Relaxed structures from a DFT study of a Ge dangling bond (backed by three Ge) near the interface of GeO2 on Ge(001)

They can include metastable forms and reference structures, such as a clean host or a free molecule. Learned potentials proposed many of the starting structures, and made any amorphous part.

A reaction's end (Ge124H7O63, charge +1), relaxed in r2SCAN:
194
Lattice="11.3532 0 0 0 11.3532 0 0.4811 -0.3806 28.5721" pbc="T T T"
O 5.012 4.824 0.108
H 4.363 9.277 0.062
O 5.789 0.568 0.589
O 3.162 2.828 0.824
O 8.578 8.231 0.789
H 11.149 5.428 1.022
Ge 7.211 1.37 1.311
Ge 2.034 7.437 1.281
Ge 9.762 9.476 1.304
Ge 1.97 1.652 1.441
Ge 4.283 4.029 1.511
Ge 10.184 4.358 1.526
Ge 3.867 9.169 1.485
Ge 7.453 7.113 1.656
Ge 0.198 8.401 2.649
Ge 8.608 11.193 2.644
Ge 2.948 5.638 2.743
Ge 3.058 11.181 2.701
Ge 0.183 2.754 2.756
Ge 5.919 2.792 2.829
Ge 5.739 8.358 2.858
Ge 8.746 5.597 3.022
Ge 10.074 1.265 4.085
Ge 1.527 9.882 4.143
Ge 4.494 1.259 4.154
Ge 1.557 4.203 4.19
Ge 7.193 9.866 4.167
Ge 7.264 4.172 4.313
Ge 4.4 6.91 4.274
Ge 10.222 7.05 4.26
Ge 3.028 2.732 5.528
Ge 8.714 2.694 5.596
Ge 2.966 8.427 5.575
Ge 8.684 8.464 5.562
Ge 0.119 11.26 5.585
Ge 5.819 5.55 5.708
Ge 0.208 5.591 5.681
Ge 5.862 11.263 5.655
Ge 1.576 1.34 6.961
Ge 10.109 4.143 7.024
Ge 7.279 7.034 7.003
Ge 4.41 9.827 7.008
Ge 10.074 9.852 7.04
Ge 7.291 1.32 7.058
Ge 4.401 4.108 7.064
Ge 1.612 7.012 7.072
Ge 2.99 -0.083 8.383
Ge 0.191 2.741 8.432
Ge 8.678 5.59 8.401
Ge 0.15 8.419 8.446
Ge 5.848 8.425 8.434
Ge 8.686 -0.091 8.487
Ge 5.855 2.726 8.465
Ge 3.016 5.572 8.48
Ge 4.399 1.307 9.84
Ge 7.27 4.199 9.84
Ge 1.604 9.846 9.818
Ge 10.132 1.333 9.873
Ge 1.583 4.149 9.89
Ge 4.457 6.999 9.876
Ge 10.08 6.981 9.855
Ge 7.247 9.838 9.886
Ge 8.713 2.809 11.237
Ge 0.221 -0.106 11.254
Ge 5.784 -0.107 11.273
Ge 3.026 2.727 11.296
Ge 5.854 5.573 11.302
Ge 11.499 5.574 11.279
Ge 3.023 8.446 11.252
Ge 8.669 8.401 11.287
Ge 7.205 1.413 12.555
Ge 1.599 7.015 12.631
Ge 10.172 9.802 12.645
Ge 1.626 1.278 12.714
Ge 4.431 4.159 12.731
Ge 10.104 4.175 12.745
Ge 7.245 7 12.744
Ge 4.375 9.861 12.757
Ge 8.7 0.012 13.816
Ge 5.878 2.748 14.142
Ge 11.574 2.703 14.085
Ge 2.967 5.603 14.077
Ge 0.247 8.387 14.129
Ge 8.683 5.615 14.171
Ge 5.723 8.379 14.169
Ge 2.978 -0.112 14.266
Ge 7.515 9.733 15.14
Ge 10.084 1.25 15.375
Ge 1.614 4.147 15.5
Ge 4.46 1.34 15.611
Ge 7.272 4.179 15.583
Ge 10.214 6.944 15.57
Ge 4.266 6.987 15.643
Ge 1.564 9.783 15.735
H 7.003 10.807 16.324
Ge 9.26 8.919 16.616
Ge 10.918 10.789 16.75
Ge 8.943 2.869 16.783
Ge 3.302 3.075 16.926
Ge 11.352 5.253 16.926
Ge 5.648 5.448 16.914
Ge 5.734 0.013 17.222
O 10.105 4.068 17.325
Ge 2.905 8.343 17.278
O 4.489 4.253 17.547
H 6.575 0.871 18.164
O 6.36 6.455 18.198
O 8.385 8.846 18.168
O 8.445 2.13 18.319
H 0.571 5.602 18.277
O 10.813 0.188 18.363
O 2.547 2.436 18.394
Ge 4.613 9.62 18.469
O 2.054 7.397 18.581
O 10.646 7.503 19.316
O 3.906 11.045 19.27
O 6.736 3.885 19.553
Ge 9.173 8.412 19.675
O 5.495 8.717 19.702
O 1.088 9.725 19.65
Ge 8.244 2.996 19.821
Ge 6.348 7.187 19.792
Ge 0.925 7.99 19.806
Ge 11.074 10.796 19.918
Ge 2.602 2.946 20.07
O 9.63 3.984 20.166
O 3.845 4.145 20.3
O 1.109 3.751 20.434
O 7.953 7.467 20.463
O 9.699 9.861 20.509
Ge 5.508 4.368 20.731
Ge 3.95 0.215 20.939
O 11.51 0.718 20.982
O 5.643 6.095 20.967
O 2.841 1.545 21.077
O 8.041 1.871 21.138
O 5.592 0.693 21.286
Ge 10.955 3.885 21.302
O 1.225 7.593 21.475
O 3.495 10.196 21.896
Ge 6.58 1.874 22.108
O 10.885 5.432 22.057
O 5.893 3.487 22.189
O 10.691 2.745 22.588
O 5.681 8.385 22.585
Ge 11.229 1.088 22.669
Ge 0.415 6.723 22.785
O 10.033 -0.009 23.248
Ge 4.42 9.472 23.188
O 3.399 2.819 23.597
O 10.437 7.557 23.605
O 1.278 0.965 23.703
O 7 1.483 23.733
O 7.705 6.41 23.717
Ge 6.115 7.16 23.794
O 1.703 6.239 23.868
H 3.938 3.51 24.002
O 4.671 6.124 23.973
O 3.219 8.61 24.114
O 5.026 10.821 24.12
Ge 2.103 2.224 24.6
Ge 9.24 6.723 24.614
Ge 3.18 6.918 24.552
O 7.925 10.323 24.639
Ge 6.564 0.069 24.654
Ge 9.522 -0.297 24.906
O 0.998 3.542 24.883
O 10.061 5.249 25.09
O 6.027 8.235 25.189
O 10.498 9.768 25.541
H 9.495 0.95 25.763
O 2.814 1.51 26.026
Ge 11.242 4.306 25.979
O 8.741 7.63 26.04
O 6.409 0.667 26.29
O 3.08 6.685 26.282
Ge 7.098 8.018 26.541
O 1.711 10.176 26.483
O 10.378 3.002 26.783
O 0.452 7.72 26.908
Ge 11.532 9.439 26.883
Ge 2.657 0.146 27.087
O 0.853 5.096 27.218
O 6.391 6.611 27.289
Ge 1.731 6.62 27.428
O 6.918 9.46 27.515
O 4.196 10.764 27.482
O 8.129 4.362 27.648
Ge 5.936 10.934 27.565
Ge 9.358 3.226 28.205
Ge 6.953 5.412 28.439
O 10.805 9.919 28.407
O 1.774 0.65 28.511
O 8.599 1.656 28.511

A reaction's end (Ge124H7O63, charge +1), relaxed in r2SCAN:
194
Lattice="11.3532 0 0 0 11.3532 0 0.4811 -0.3806 28.5721" pbc="T T T"
O 5.003 4.814 0.102
H 4.355 9.256 0.063
O 5.777 0.551 0.621
O 3.16 2.811 0.82
O 8.572 8.213 0.784
H 11.145 5.409 1.014
Ge 7.21 1.36 1.318
Ge 2.024 7.429 1.278
Ge 9.754 9.46 1.302
Ge 1.964 1.639 1.438
Ge 4.277 4.016 1.506
Ge 10.179 4.343 1.526
Ge 3.86 9.153 1.488
Ge 7.447 7.097 1.654
Ge 0.19 8.388 2.649
Ge 8.604 11.176 2.643
Ge 2.94 5.624 2.736
Ge 3.052 11.167 2.699
Ge 0.179 2.738 2.755
Ge 5.914 2.782 2.83
Ge 5.734 8.342 2.856
Ge 8.742 5.582 3.02
Ge 10.07 1.246 4.082
Ge 1.522 9.867 4.142
Ge 4.49 1.244 4.152
Ge 1.553 4.187 4.188
Ge 7.188 9.847 4.166
Ge 7.261 4.158 4.314
Ge 4.394 6.893 4.27
Ge 10.217 7.033 4.26
Ge 3.023 2.714 5.527
Ge 8.708 2.672 5.591
Ge 2.96 8.409 5.571
Ge 8.679 8.445 5.562
Ge 0.114 11.243 5.584
Ge 5.812 5.533 5.706
Ge 0.204 5.572 5.679
Ge 5.855 11.244 5.652
Ge 1.572 1.319 6.96
Ge 10.109 4.114 7.017
Ge 7.272 7.013 7.002
Ge 4.403 9.807 7.007
Ge 10.069 9.833 7.038
Ge 7.285 1.298 7.054
Ge 4.397 4.09 7.062
Ge 1.609 6.995 7.069
Ge 2.981 -0.105 8.384
Ge 0.189 2.717 8.435
Ge 8.673 5.555 8.386
Ge 0.148 8.402 8.443
Ge 5.841 8.405 8.433
Ge 8.681 -0.11 8.485
Ge 5.847 2.699 8.461
Ge 3.013 5.554 8.476
Ge 4.386 1.286 9.843
Ge 7.271 4.164 9.829
Ge 10.076 6.948 9.832
Ge 1.597 9.828 9.826
Ge 10.134 1.303 9.877
Ge 1.583 4.13 9.888
Ge 4.451 6.978 9.876
Ge 7.237 9.824 9.882
Ge 8.711 2.775 11.235
Ge 0.208 -0.137 11.276
Ge 5.767 -0.126 11.276
Ge 3.018 2.71 11.306
Ge 5.859 5.538 11.282
Ge 11.501 5.56 11.271
Ge 3.021 8.429 11.256
Ge 8.657 8.355 11.251
Ge 7.214 1.376 12.558
Ge 1.599 6.991 12.635
Ge 10.157 9.724 12.626
Ge 1.619 1.259 12.736
Ge 4.448 4.138 12.731
Ge 10.104 4.156 12.728
Ge 7.227 6.975 12.71
Ge 4.379 9.829 12.769
Ge 8.613 -0.153 13.781
Ge 0.238 2.747 14.108
Ge 2.998 5.602 14.071
Ge 8.71 5.633 14.127
Ge 0.242 8.352 14.142
Ge 5.858 2.685 14.152
Ge 5.777 8.363 14.15
Ge 2.994 -0.116 14.28
Ge 10.175 1.056 15.168
Ge 7.321 9.839 15.314
Ge 1.689 4.155 15.524
Ge 7.164 4.313 15.498
Ge 10.175 6.944 15.598
Ge 4.229 7.062 15.629
Ge 4.526 1.253 15.676
Ge 1.557 9.774 15.73
H 8.957 1.78 16.016
Ge 9.149 8.919 16.6
Ge 10.886 10.714 16.758
Ge 3.365 3.034 16.947
Ge 11.371 5.24 16.91
Ge 5.577 5.53 16.92
Ge 6.041 11.117 16.903
Ge 8.717 3.163 16.965
O 10.332 3.776 17.023
Ge 2.924 8.424 17.309
O 4.545 4.229 17.56
H 6.933 0.607 17.813
O 6.385 6.447 18.211
O 8.373 8.818 18.202
O 10.746 0.185 18.335
H 0.399 5.521 18.345
O 8.42 2.256 18.431
O 2.538 2.471 18.403
Ge 4.699 9.742 18.409
O 2.039 7.434 18.567
O 3.983 -0.229 19.253
O 10.653 7.507 19.359
O 1.069 9.766 19.638
O 6.753 3.987 19.66
Ge 9.174 8.41 19.702
O 5.502 8.768 19.661
Ge 6.338 7.24 19.783
Ge 0.933 8.028 19.812
Ge 11.043 10.823 19.903
Ge 8.23 3.083 19.968
Ge 2.608 2.966 20.078
O 9.666 4.039 20.164
O 3.842 4.174 20.31
O 1.124 3.791 20.438
O 7.943 7.467 20.484
O 9.689 9.875 20.52
Ge 5.477 4.453 20.792
Ge 3.977 0.255 20.924
O 11.462 0.765 20.952
O 5.58 6.186 20.968
O 2.832 1.558 21.076
O 5.593 0.786 21.332
O 8.037 1.98 21.289
Ge 10.986 3.935 21.319
O 1.241 7.649 21.487
O 3.526 10.232 21.88
O 10.906 5.479 22.073
Ge 6.531 1.967 22.202
O 5.856 3.587 22.263
O 10.703 2.784 22.588
O 5.71 8.442 22.599
Ge 11.222 1.118 22.652
Ge 0.437 6.774 22.796
O 10.024 0.03 23.243
Ge 4.43 9.514 23.187
O 3.402 2.826 23.605
O 10.457 7.592 23.628
O 1.277 0.979 23.677
O 7.722 6.451 23.72
O 6.935 1.571 23.827
Ge 6.134 7.208 23.801
O 1.726 6.268 23.868
H 3.93 3.523 24.014
O 4.691 6.17 23.972
O 3.228 8.645 24.106
O 5.015 10.857 24.142
Ge 2.099 2.224 24.596
Ge 9.256 6.748 24.626
Ge 3.198 6.956 24.555
O 7.916 10.379 24.633
Ge 6.544 0.109 24.694
Ge 9.517 -0.256 24.903
O 0.996 3.542 24.884
O 10.065 5.262 25.09
O 6.044 8.266 25.206
O 10.481 9.801 25.541
H 9.504 0.993 25.758
O 2.809 1.496 26.016
Ge 11.242 4.312 25.98
O 8.752 7.644 26.057
O 6.4 0.667 26.342
O 3.087 6.72 26.284
O 1.701 10.171 26.478
Ge 7.106 8.018 26.561
O 10.377 3.007 26.783
O 11.793 7.721 26.884
Ge 11.517 9.442 26.875
Ge 2.649 0.137 27.086
O 0.864 5.103 27.209
O 6.396 6.599 27.28
Ge 1.728 6.635 27.418
O 6.92 9.451 27.546
O 4.183 10.75 27.498
O 8.12 4.346 27.645
Ge 5.923 10.917 27.598
Ge 9.351 3.214 28.205
Ge 6.946 5.398 28.436
O 10.797 9.907 28.407
O 1.763 0.648 28.506
O 8.593 1.642 28.511

A reaction's end (Ge124H7O63, charge +1), relaxed in r2SCAN:
194
Lattice="11.3532 0 0 0 11.3532 0 0.4811 -0.3806 28.5721" pbc="T T T"
O 4.996 4.818 0.1
H 4.348 9.251 0.059
O 5.778 0.543 0.618
O 3.153 2.814 0.816
O 8.566 8.216 0.782
H 11.136 5.413 1.013
Ge 7.207 1.359 1.316
Ge 2.019 7.428 1.279
Ge 9.75 9.461 1.3
Ge 1.958 1.639 1.43
Ge 4.27 4.017 1.503
Ge 10.172 4.345 1.524
Ge 3.854 9.152 1.484
Ge 7.44 7.097 1.649
Ge 0.183 8.387 2.647
Ge 8.597 11.177 2.644
Ge 0.171 2.738 2.749
Ge 2.933 5.623 2.737
Ge 3.043 11.168 2.693
Ge 5.905 2.782 2.824
Ge 5.726 8.341 2.853
Ge 8.732 5.583 3.017
Ge 4.479 1.246 4.146
Ge 10.062 1.25 4.081
Ge 1.513 9.869 4.137
Ge 1.542 4.187 4.185
Ge 7.178 9.848 4.163
Ge 7.248 4.159 4.308
Ge 4.385 6.894 4.269
Ge 10.206 7.035 4.256
Ge 3.012 2.714 5.522
Ge 8.695 2.677 5.589
Ge 2.949 8.411 5.568
Ge 8.668 8.447 5.559
Ge 0.103 11.243 5.58
Ge 5.842 11.245 5.649
Ge 5.802 5.533 5.703
Ge 0.19 5.573 5.676
Ge 1.557 1.322 6.955
Ge 7.276 1.296 7.05
Ge 10.084 4.129 7.017
Ge 7.259 7.017 6.999
Ge 4.388 9.812 7.004
Ge 10.059 9.834 7.034
Ge 4.386 4.089 7.056
Ge 1.597 6.995 7.065
Ge 2.963 -0.103 8.383
Ge 0.161 2.721 8.418
Ge 8.655 5.575 8.401
Ge 5.827 8.408 8.427
Ge 11.489 8.401 8.441
Ge 5.839 2.7 8.452
Ge 3.003 5.554 8.47
Ge 8.669 11.238 8.484
Ge 4.382 1.286 9.83
Ge 7.247 4.171 9.83
Ge 1.578 9.827 9.825
Ge 10.115 1.309 9.869
Ge 1.555 4.131 9.862
Ge 4.439 6.982 9.87
Ge 10.06 6.971 9.852
Ge 7.227 9.814 9.883
Ge 8.69 2.78 11.228
Ge 5.761 -0.133 11.264
Ge 11.538 -0.132 11.267
Ge 2.987 2.709 11.264
Ge 5.835 5.545 11.29
Ge 11.487 5.559 11.261
Ge 3.007 8.428 11.251
Ge 8.649 8.383 11.296
Ge 7.172 1.398 12.546
Ge 1.565 7.006 12.626
Ge 1.626 1.245 12.703
Ge 10.103 4.142 12.717
Ge 4.355 4.166 12.695
Ge 7.23 6.953 12.734
Ge 10.114 9.811 12.676
Ge 4.379 9.82 12.758
Ge 8.574 -0.042 13.87
Ge 0.242 2.708 14.065
Ge 5.753 2.701 14.071
Ge 2.931 5.611 14.093
Ge 5.776 8.358 14.149
Ge 11.571 8.382 14.12
Ge 8.734 5.6 14.154
Ge 2.991 -0.127 14.26
Ge 10.17 1.135 15.288
Ge 7.305 9.852 15.319
Ge 7.097 4.269 15.393
Ge 1.618 4.118 15.529
Ge 4.24 7.039 15.624
Ge 10.194 6.968 15.593
Ge 4.499 1.258 15.653
Ge 1.589 9.74 15.708
H 7.764 3.114 16.327
Ge 9.155 8.937 16.582
Ge 10.938 10.691 16.722
Ge 6.024 -0.218 16.893
Ge 3.33 3.024 16.938
Ge 11.335 5.26 16.935
Ge 5.589 5.488 16.902
Ge 9.293 2.585 17.024
O 9.904 4.197 17.191
Ge 2.95 8.407 17.308
O 4.519 4.216 17.536
H 6.909 0.638 17.797
O 6.404 6.416 18.179
O 8.386 8.833 18.185
O 10.847 0.191 18.301
H 0.487 5.527 18.334
O 2.494 2.481 18.401
Ge 4.713 9.739 18.401
O 8.587 2.055 18.524
O 2.069 7.435 18.58
O 4.008 -0.235 19.258
O 10.681 7.529 19.338
O 6.814 3.897 19.597
O 5.528 8.747 19.632
Ge 6.375 7.223 19.746
Ge 9.199 8.425 19.678
O 1.109 9.771 19.664
Ge 0.958 8.033 19.818
Ge 11.084 10.835 19.886
Ge 8.307 3.036 19.956
Ge 2.642 2.957 20.081
O 9.736 3.997 20.163
O 3.914 4.129 20.258
O 1.193 3.813 20.506
O 7.973 7.472 20.455
O 9.71 9.901 20.479
Ge 5.55 4.41 20.733
Ge 4.016 0.246 20.93
O 11.473 0.789 20.936
O 5.648 6.141 20.922
O 2.865 1.545 21.075
O 5.634 0.776 21.328
O 8.092 1.978 21.315
Ge 11.027 3.927 21.347
O 1.25 7.641 21.492
O 3.558 10.22 21.877
O 10.909 5.476 22.086
Ge 6.574 1.959 22.199
O 5.903 3.58 22.229
Ge 11.251 1.109 22.648
O 10.741 2.777 22.616
O 5.719 8.41 22.59
Ge 0.448 6.769 22.804
O 10.062 0.005 23.23
Ge 4.454 9.496 23.186
O 3.421 2.831 23.601
O 10.47 7.589 23.638
O 1.31 0.967 23.668
O 7.738 6.435 23.723
O 6.946 1.572 23.834
Ge 6.149 7.188 23.801
O 1.739 6.261 23.872
H 3.936 3.54 24.006
O 4.704 6.154 23.984
O 3.246 8.635 24.105
O 5.039 10.843 24.136
Ge 2.122 2.218 24.591
Ge 9.27 6.738 24.631
Ge 3.212 6.947 24.559
O 7.936 10.378 24.619
Ge 6.562 0.103 24.691
Ge 9.538 -0.261 24.889
O 1.017 3.531 24.897
O 10.082 5.254 25.092
O 6.064 8.263 25.196
O 10.487 9.794 25.545
H 9.529 0.997 25.731
O 2.833 1.483 26.006
Ge 11.256 4.301 25.983
O 8.763 7.633 26.062
O 6.415 0.655 26.341
O 3.094 6.717 26.289
O 1.708 10.162 26.478
Ge 7.116 8.011 26.557
O 10.382 3.002 26.785
O 11.797 7.716 26.889
Ge 11.523 9.437 26.878
Ge 2.659 0.13 27.08
O 0.873 5.097 27.214
O 6.396 6.592 27.27
Ge 1.733 6.631 27.42
O 6.926 9.441 27.546
O 4.191 10.74 27.492
O 8.115 4.34 27.643
Ge 5.93 10.908 27.595
Ge 9.35 3.212 28.203
Ge 6.942 5.396 28.431
O 10.802 9.905 28.408
O 1.767 0.648 28.494
O 8.593 1.64 28.511

A reaction's end (Ge124H7O63, charge +1), relaxed in r2SCAN:
194
Lattice="11.3532 0 0 0 11.3532 0 0.4811 -0.3806 28.5721" pbc="T T T"
O 5.019 4.823 0.109
H 4.378 9.273 0.065
O 5.788 0.562 0.591
O 3.165 2.831 0.823
O 8.578 8.234 0.79
H 11.153 5.427 1.019
Ge 7.21 1.369 1.308
Ge 2.037 7.439 1.274
Ge 9.763 9.479 1.303
Ge 1.973 1.653 1.437
Ge 4.286 4.03 1.512
Ge 10.189 4.357 1.525
Ge 3.873 9.169 1.485
Ge 7.456 7.114 1.658
Ge 0.203 8.404 2.646
Ge 8.61 11.195 2.645
Ge 2.95 5.641 2.742
Ge 3.063 11.182 2.699
Ge 0.188 2.754 2.757
Ge 5.923 2.792 2.83
Ge 5.743 8.358 2.863
Ge 8.753 5.598 3.021
Ge 10.077 1.267 4.086
Ge 1.531 9.884 4.142
Ge 4.499 1.261 4.155
Ge 1.561 4.204 4.191
Ge 7.198 9.868 4.17
Ge 7.268 4.175 4.312
Ge 4.401 6.91 4.277
Ge 10.228 7.052 4.259
Ge 3.033 2.732 5.53
Ge 8.717 2.696 5.598
Ge 2.968 8.43 5.577
Ge 8.691 8.464 5.564
Ge 0.123 11.261 5.584
Ge 0.213 5.592 5.683
Ge 5.822 5.551 5.71
Ge 5.865 11.262 5.66
Ge 1.581 1.339 6.961
Ge 10.113 4.144 7.027
Ge 7.282 7.035 7.003
Ge 4.412 9.828 7.013
Ge 10.081 9.854 7.042
Ge 7.297 1.324 7.062
Ge 4.406 4.109 7.066
Ge 1.616 7.013 7.076
Ge 2.991 -0.084 8.389
Ge 0.198 2.741 8.433
Ge 8.68 5.592 8.404
Ge 5.855 8.427 8.436
Ge 8.693 -0.091 8.491
Ge 5.856 2.726 8.47
Ge 3.022 5.574 8.482
Ge 0.154 8.42 8.452
Ge 4.4 1.306 9.844
Ge 7.277 4.199 9.844
Ge 1.608 9.845 9.828
Ge 10.146 1.331 9.877
Ge 1.588 4.151 9.891
Ge 4.465 7.001 9.878
Ge 10.082 6.983 9.86
Ge 7.251 9.841 9.889
Ge 8.724 2.805 11.236
Ge 0.222 -0.118 11.271
Ge 5.787 -0.104 11.277
Ge 3.03 2.732 11.298
Ge 5.857 5.576 11.306
Ge 11.502 5.575 11.281
Ge 3.029 8.44 11.258
Ge 8.673 8.407 11.294
Ge 7.216 1.411 12.553
Ge 1.597 7.017 12.638
Ge 1.632 1.282 12.721
Ge 4.429 4.169 12.731
Ge 10.112 4.171 12.745
Ge 7.261 6.998 12.745
Ge 10.158 9.81 12.666
Ge 4.391 9.853 12.765
Ge 8.671 -0.004 13.843
Ge 11.575 2.7 14.097
Ge 5.883 2.752 14.12
Ge 2.966 5.606 14.084
Ge 0.243 8.386 14.134
Ge 8.697 5.616 14.166
Ge 5.752 8.387 14.176
Ge 2.988 -0.13 14.274
Ge 7.427 9.864 15.279
Ge 10.075 1.242 15.375
Ge 1.634 4.127 15.504
Ge 4.54 1.318 15.627
Ge 7.272 4.184 15.56
Ge 10.213 6.942 15.58
Ge 4.274 7.004 15.633
Ge 1.561 9.78 15.744
Ge 9.219 8.915 16.602
Ge 10.896 10.772 16.747
Ge 8.922 2.862 16.773
Ge 5.929 11.001 16.753
Ge 3.334 3.051 16.936
Ge 11.354 5.232 16.931
Ge 5.653 5.452 16.896
O 10.115 4.032 17.317
Ge 2.927 8.362 17.283
O 4.494 4.261 17.543
O 6.392 6.45 18.17
O 8.414 8.796 18.186
O 8.351 2.125 18.287
H 0.572 5.583 18.283
O 10.764 0.154 18.37
O 2.535 2.438 18.386
Ge 4.685 9.689 18.422
O 2.093 7.409 18.593
H 7.477 11.012 19.087
O 4 11.09 19.243
O 10.681 7.472 19.329
O 6.718 3.902 19.559
O 1.099 9.728 19.65
H 7.044 -0.154 19.664
Ge 9.2 8.365 19.689
O 5.517 8.731 19.653
Ge 8.21 2.986 19.805
Ge 6.357 7.195 19.759
Ge 0.953 7.991 19.813
Ge 11.066 10.775 19.924
Ge 2.59 2.933 20.065
O 9.621 3.95 20.13
O 3.828 4.133 20.306
O 1.095 3.735 20.422
O 7.957 7.434 20.463
O 9.724 9.809 20.538
Ge 5.488 4.391 20.728
Ge 3.962 0.216 20.92
O 5.603 6.123 20.924
O 11.478 0.715 20.976
O 2.82 1.517 21.055
O 8.018 1.902 21.158
O 5.577 0.722 21.346
Ge 10.937 3.878 21.28
O 1.24 7.598 21.486
O 3.509 10.187 21.864
O 10.877 5.435 22.019
Ge 6.564 1.922 22.138
O 5.88 3.536 22.203
O 10.683 2.753 22.582
O 5.687 8.392 22.58
Ge 11.21 1.092 22.663
Ge 0.41 6.714 22.772
O 10.009 0.004 23.25
Ge 4.418 9.475 23.173
O 3.388 2.805 23.579
O 10.432 7.547 23.595
O 1.26 0.961 23.697
O 7.697 6.407 23.712
O 6.98 1.517 23.761
Ge 6.109 7.163 23.787
O 1.693 6.23 23.865
H 3.914 3.514 23.969
O 4.663 6.128 23.958
O 3.211 8.611 24.091
O 5.013 10.821 24.121
Ge 3.171 6.921 24.536
Ge 2.094 2.216 24.589
Ge 9.234 6.719 24.606
O 7.906 10.339 24.638
Ge 6.544 0.084 24.655
Ge 9.505 -0.288 24.908
O 0.998 3.539 24.881
O 10.056 5.243 25.081
O 6.019 8.23 25.186
O 10.483 9.774 25.538
H 9.483 0.955 25.771
O 2.812 1.502 26.013
Ge 11.241 4.306 25.973
O 8.736 7.628 26.031
O 6.388 0.671 26.296
O 3.073 6.698 26.269
Ge 7.094 8.017 26.535
O 1.701 10.178 26.48
O 10.38 3.002 26.782
O 11.795 7.723 26.907
Ge 11.52 9.443 26.878
Ge 2.651 0.145 27.083
O 0.85 5.101 27.21
O 6.391 6.613 27.293
Ge 1.727 6.626 27.416
O 6.915 9.46 27.508
O 4.186 10.759 27.494
O 8.135 4.368 27.649
Ge 5.927 10.931 27.566
Ge 9.36 3.226 28.204
Ge 6.956 5.414 28.441
O 10.798 9.924 28.404
O 1.773 0.658 28.507
O 8.596 1.659 28.509
